Relaxed structures: Fd-3m Si(110) on P21/c TaON(100)

4 cells of Si(110) on 3 of TaON(100), with [001] along [001]; the film is strained by −1.7% and −4.7% in the plane and +2.5% along its normal. The learned potential PET-MAD placed the film on the substrate, for up to three pairs of terminations. DFT then relaxed up to 6 Å on each side of the interface, with the rest of the substrate held and the rest of the film rigid, and the same atoms of each slab alone.

The interface (H8N48O48Si96Ta48), relaxed in r2SCAN+rVV10:
248
Lattice="0 5.1739 0 -15.094 0 0 0 0 57.6" pbc="T T F"
O -13.925 0.209 7.201
O -8.894 0.209 7.201
O -3.862 0.209 7.201
O -13.745 2.797 7.2
O -8.714 2.797 7.2
O -3.683 2.797 7.2
Ta -12.937 1.401 8.343
Ta -7.905 1.401 8.343
Ta -2.874 1.401 8.343
Ta -14.736 3.987 8.346
Ta -9.705 3.987 8.346
Ta -4.674 3.987 8.346
N -11.327 0.172 8.934
N -6.296 0.172 8.934
N -1.264 0.172 8.934
N -11.315 2.757 8.936
N -6.283 2.757 8.936
N -1.252 2.757 8.936
N -13.799 0.059 9.688
N -8.768 0.059 9.688
N -3.737 0.059 9.688
N -13.874 2.645 9.689
N -8.843 2.645 9.689
N -3.812 2.645 9.689
Ta -10.34 1.399 10.303
Ta -5.309 1.399 10.303
Ta -0.277 1.399 10.303
Ta -12.301 3.986 10.301
Ta -7.27 3.986 10.301
Ta -2.238 3.986 10.301
O -11.699 2.288 11.429
O -6.667 2.288 11.429
O -1.636 2.288 11.429
O -10.943 4.875 11.427
O -5.911 4.875 11.427
O -0.88 4.875 11.427
O -14.236 1.373 12.081
O -9.205 1.373 12.081
O -4.174 1.373 12.081
O -13.435 3.96 12.08
O -8.403 3.96 12.08
O -3.372 3.96 12.08
Ta -12.803 2.242 13.185
Ta -7.772 2.242 13.185
Ta -2.74 2.242 13.185
Ta -14.869 4.829 13.185
Ta -9.838 4.829 13.185
Ta -4.807 4.829 13.185
N -11.352 0.995 13.916
N -6.321 0.995 13.916
N -1.29 0.995 13.916
N -11.289 3.582 13.916
N -6.257 3.582 13.916
N -1.226 3.582 13.916
N -13.804 0.886 14.476
N -8.773 0.886 14.476
N -3.742 0.886 14.476
N -13.868 3.473 14.476
N -8.837 3.473 14.476
N -3.805 3.473 14.476
Ta -10.287 2.226 15.207
Ta -5.256 2.226 15.207
Ta -0.225 2.226 15.207
Ta -12.354 4.813 15.207
Ta -7.322 4.813 15.207
Ta -2.291 4.813 15.207
O -10.926 0.496 16.331
O -5.895 0.496 16.331
O -0.864 0.496 16.331
O -11.715 3.083 16.331
O -6.683 3.083 16.331
O -1.652 3.083 16.331
O -14.23 2.208 16.949
O -9.199 2.208 16.949
O -4.168 2.208 16.949
O -13.442 4.795 16.949
O -8.411 4.795 16.949
O -3.379 4.795 16.949
Ta -14.869 0.478 18.073
Ta -9.838 0.478 18.073
Ta -4.807 0.478 18.073
Ta -12.803 3.065 18.073
Ta -7.772 3.065 18.073
Ta -2.74 3.065 18.073
N -11.352 1.818 18.804
N -6.321 1.818 18.804
N -1.29 1.818 18.804
N -11.289 4.405 18.804
N -6.257 4.405 18.804
N -1.226 4.405 18.804
N -13.804 1.709 19.363
N -8.773 1.709 19.363
N -3.742 1.709 19.363
N -13.868 4.296 19.363
N -8.837 4.296 19.363
N -3.805 4.296 19.363
Ta -12.354 0.463 20.095
Ta -7.322 0.463 20.095
Ta -2.291 0.463 20.095
Ta -10.287 3.049 20.095
Ta -5.256 3.049 20.095
Ta -0.225 3.049 20.095
O -10.949 1.338 21.239
O -5.894 1.339 21.208
O -0.854 1.319 21.215
O -11.718 3.899 21.234
O -6.698 3.922 21.207
O -1.627 3.934 21.248
O -13.466 0.403 21.828
O -3.376 0.449 21.839
O -8.445 0.46 21.839
O -9.231 3.038 21.848
O -4.148 3.05 21.84
O -14.216 3.011 21.866
Ta -4.816 1.398 22.945
Ta -7.785 3.97 22.947
Ta -14.897 1.326 22.972
Ta -9.855 1.355 22.97
Ta -12.777 3.91 22.964
Ta -2.748 3.958 22.972
N -11.297 0.058 23.632
N -6.314 0.139 23.59
N -1.349 2.616 23.605
N -6.287 2.736 23.601
N -1.265 0.091 23.823
N -11.34 2.641 23.868
N -8.815 0.095 24.333
N -3.857 0.062 24.3
N -13.889 2.584 24.329
N -8.75 2.629 24.27
N -3.82 2.707 24.349
N -13.84 5.137 24.26
Ta -12.477 1.273 24.892
Ta -7.274 1.416 24.866
Ta -2.477 1.395 24.885
Ta -0.24 3.872 24.932
Ta -10.163 3.958 24.939
Ta -5.335 4.029 24.915
O -11.319 0.002 26.177
O -5.96 2.531 26.193
O -1.411 2.591 26.192
O -6.729 5.06 26.211
O -0.087 4.775 26.596
O -9.637 3.22 26.67
Si -3.489 0.607 27.43
Si -12.964 2.012 27.509
Si -7.239 0.588 27.698
Si -5.396 1.944 27.708
Si -9.254 1.952 27.676
Si -14.843 0.643 27.841
Si -11.147 0.625 27.763
Si -1.621 1.981 27.785
Si -3.525 4.7 29.548
Si -12.987 3.165 29.575
Si -5.373 3.313 29.586
Si -11.058 4.431 29.632
Si -7.367 4.494 29.646
Si -9.175 3.085 29.715
Si -1.665 3.34 29.653
Si -14.809 4.56 29.756
Si -11.1 0.576 31.577
Si -7.282 0.633 31.588
Si -3.544 0.669 31.587
Si -12.951 1.958 31.583
Si -5.418 2.014 31.56
Si -1.668 2.004 31.582
Si -14.86 0.684 31.654
Si -9.205 1.885 31.668
Si -12.968 3.225 33.566
Si -9.194 3.225 33.566
Si -5.421 3.225 33.566
Si -1.647 3.225 33.566
Si -14.855 4.553 33.566
Si -11.081 4.553 33.566
Si -7.308 4.553 33.566
Si -3.534 4.553 33.566
Si -14.854 0.638 35.533
Si -11.081 0.638 35.533
Si -7.307 0.638 35.533
Si -3.534 0.638 35.533
Si -12.968 1.966 35.533
Si -9.195 1.966 35.533
Si -5.421 1.966 35.533
Si -1.648 1.966 35.533
Si -12.968 3.225 37.501
Si -9.194 3.225 37.501
Si -5.421 3.225 37.501
Si -1.647 3.225 37.501
Si -14.855 4.553 37.501
Si -11.081 4.553 37.501
Si -7.308 4.553 37.501
Si -3.534 4.553 37.501
Si -14.854 0.638 39.468
Si -11.081 0.638 39.468
Si -7.307 0.638 39.468
Si -3.534 0.638 39.468
Si -12.968 1.966 39.468
Si -9.195 1.966 39.468
Si -5.421 1.966 39.468
Si -1.648 1.966 39.468
Si -12.968 3.225 41.435
Si -9.194 3.225 41.435
Si -5.421 3.225 41.435
Si -1.647 3.225 41.435
Si -14.855 4.553 41.435
Si -11.081 4.553 41.435
Si -7.308 4.553 41.435
Si -3.534 4.553 41.435
Si -14.854 0.638 43.402
Si -11.081 0.638 43.402
Si -7.307 0.638 43.402
Si -3.534 0.638 43.402
Si -12.968 1.966 43.402
Si -9.195 1.966 43.402
Si -5.421 1.966 43.402
Si -1.648 1.966 43.402
Si -12.966 3.231 45.361
Si -9.193 3.231 45.361
Si -5.419 3.231 45.361
Si -1.645 3.231 45.361
Si -14.852 4.552 45.361
Si -11.078 4.552 45.361
Si -7.305 4.552 45.361
Si -3.531 4.552 45.361
Si -14.851 0.638 47.321
Si -11.077 0.638 47.321
Si -7.303 0.638 47.321
Si -3.53 0.638 47.321
Si -12.963 1.975 47.322
Si -9.189 1.975 47.322
Si -5.416 1.975 47.322
Si -1.642 1.975 47.322
Si -12.962 3.231 49.29
Si -9.189 3.231 49.29
Si -5.415 3.231 49.29
Si -1.642 3.231 49.29
Si -14.849 4.561 49.289
Si -11.075 4.561 49.289
Si -7.302 4.561 49.289
Si -3.528 4.561 49.289
H -14.849 0.329 50.448
H -11.075 0.329 50.448
H -7.302 0.329 50.448
H -3.528 0.329 50.448
H -12.958 2.289 50.448
H -9.185 2.289 50.448
H -5.411 2.289 50.448
H -1.638 2.289 50.448

The strained slab of Fd-3m Si(110) alone (H8Si96), relaxed in r2SCAN+rVV10:
104
Lattice="0 5.1739 0 -15.094 0 0 0 0 38.4" pbc="T T F"
Si -13.106 2.271 7.642
Si -9.332 2.272 7.642
Si -5.559 2.271 7.643
Si -1.785 2.271 7.642
Si -14.992 1.151 8.414
Si -11.219 1.151 8.414
Si -7.446 1.152 8.415
Si -3.671 1.151 8.414
Si -13.1 3.233 9.834
Si -9.326 3.233 9.835
Si -5.553 3.233 9.835
Si -1.779 3.233 9.835
Si -14.987 4.593 9.949
Si -11.213 4.594 9.949
Si -7.44 4.594 9.949
Si -3.666 4.594 9.949
Si -14.986 0.684 11.916
Si -11.212 0.684 11.916
Si -7.438 0.684 11.916
Si -3.665 0.684 11.917
Si -13.099 2.026 11.868
Si -9.325 2.026 11.868
Si -5.551 2.026 11.868
Si -1.778 2.026 11.868
Si -13.096 3.259 13.867
Si -9.322 3.259 13.867
Si -5.549 3.259 13.867
Si -1.776 3.259 13.867
Si -14.983 4.587 13.867
Si -11.21 4.587 13.867
Si -7.436 4.587 13.867
Si -3.663 4.587 13.867
Si -14.983 0.672 15.834
Si -11.209 0.672 15.834
Si -7.436 0.672 15.834
Si -3.662 0.672 15.834
Si -13.097 2.001 15.834
Si -9.323 2.001 15.834
Si -5.55 2.001 15.834
Si -1.776 2.001 15.834
Si -13.096 3.259 17.801
Si -9.322 3.259 17.801
Si -5.549 3.259 17.801
Si -1.776 3.259 17.801
Si -14.983 4.587 17.801
Si -11.21 4.587 17.801
Si -7.436 4.587 17.801
Si -3.663 4.587 17.801
Si -14.983 0.672 19.768
Si -11.209 0.672 19.768
Si -7.436 0.672 19.768
Si -3.662 0.672 19.768
Si -13.097 2.001 19.768
Si -9.323 2.001 19.768
Si -5.55 2.001 19.768
Si -1.776 2.001 19.768
Si -13.096 3.259 21.735
Si -9.322 3.259 21.735
Si -5.549 3.259 21.735
Si -1.776 3.259 21.735
Si -14.983 4.587 21.735
Si -11.21 4.587 21.735
Si -7.436 4.587 21.735
Si -3.663 4.587 21.735
Si -14.983 0.672 23.703
Si -11.209 0.672 23.703
Si -7.436 0.672 23.703
Si -3.662 0.672 23.703
Si -13.097 2.001 23.703
Si -9.323 2.001 23.703
Si -5.55 2.001 23.703
Si -1.776 2.001 23.703
Si -13.094 3.265 25.661
Si -9.321 3.265 25.661
Si -5.547 3.265 25.661
Si -1.774 3.265 25.661
Si -14.98 4.587 25.662
Si -11.207 4.587 25.662
Si -7.433 4.587 25.662
Si -3.66 4.587 25.662
Si -14.979 0.672 27.622
Si -11.205 0.672 27.622
Si -7.432 0.672 27.622
Si -3.658 0.672 27.622
Si -13.091 2.009 27.622
Si -9.318 2.009 27.622
Si -5.544 2.009 27.622
Si -1.771 2.009 27.622
Si -13.091 3.265 29.59
Si -9.317 3.265 29.59
Si -5.544 3.265 29.59
Si -1.77 3.265 29.59
Si -14.977 4.595 29.59
Si -11.204 4.595 29.59
Si -7.43 4.595 29.59
Si -3.656 4.595 29.59
H -14.977 0.363 30.749
H -11.204 0.363 30.749
H -7.43 0.363 30.749
H -3.657 0.363 30.749
H -13.086 2.323 30.748
H -9.313 2.323 30.748
H -5.54 2.323 30.748
H -1.766 2.323 30.748
